Relaxed structures from a DFT study of the gas-phase protolysis WH2Cp2 + HI → WHCp2I + H2

They can include metastable forms and fragments. Learned potentials proposed many of the starting structures.

A free molecule (10 C, 11 H, 1 I and 1 W atoms, singlet), relaxed in ωB97X-D3(BJ):
23
pbc="F F F"
W 0.025 0.007 0.371
C -1.802 0.729 -0.716
H -1.847 1.659 -1.279
C -1.423 -0.566 -1.213
H -1.138 -0.792 -2.236
C -1.583 -1.533 -0.158
H -1.425 -2.607 -0.218
C -2.116 -0.826 0.956
H -2.331 -1.259 1.929
C -2.241 0.542 0.634
H -2.595 1.321 1.305
C 1.343 1.265 -0.944
H 0.998 2.141 -1.489
C 1.352 -0.095 -1.408
H 1.02 -0.432 -2.386
C 1.966 -0.925 -0.404
H 2.168 -1.992 -0.463
C 2.379 -0.049 0.64
H 2.854 -0.359 1.567
C 1.999 1.273 0.328
H 2.161 2.144 0.959
H -0.146 1.397 1.313
I 0.383 -1.044 2.913

The reactants' complex (10 C, 13 H, 1 I and 1 W atoms, singlet), relaxed in ωB97X-D3(BJ):
25
pbc="F F F"
W -0.004 0.314 0.109
C 0.342 1.817 -1.65
H 0.181 2.888 -1.553
C -0.625 0.873 -2.071
H -1.654 1.097 -2.349
C -0.045 -0.432 -2.037
H -0.524 -1.353 -2.363
C 1.313 -0.269 -1.594
H 2.051 -1.064 -1.516
C 1.55 1.126 -1.335
H 2.489 1.585 -1.033
C 1.313 -0.017 1.931
H 2.26 0.489 2.104
C 0.044 0.382 2.447
H -0.153 1.287 3.017
C -0.925 -0.576 2.061
H -1.99 -0.528 2.282
C -0.285 -1.601 1.3
H -0.76 -2.503 0.918
C 1.109 -1.259 1.234
H 1.887 -1.864 0.775
H -0.243 1.905 0.649
H -1.693 0.557 0.072
I -3.419 -1.957 -0.926
H -2.221 -0.895 -0.474
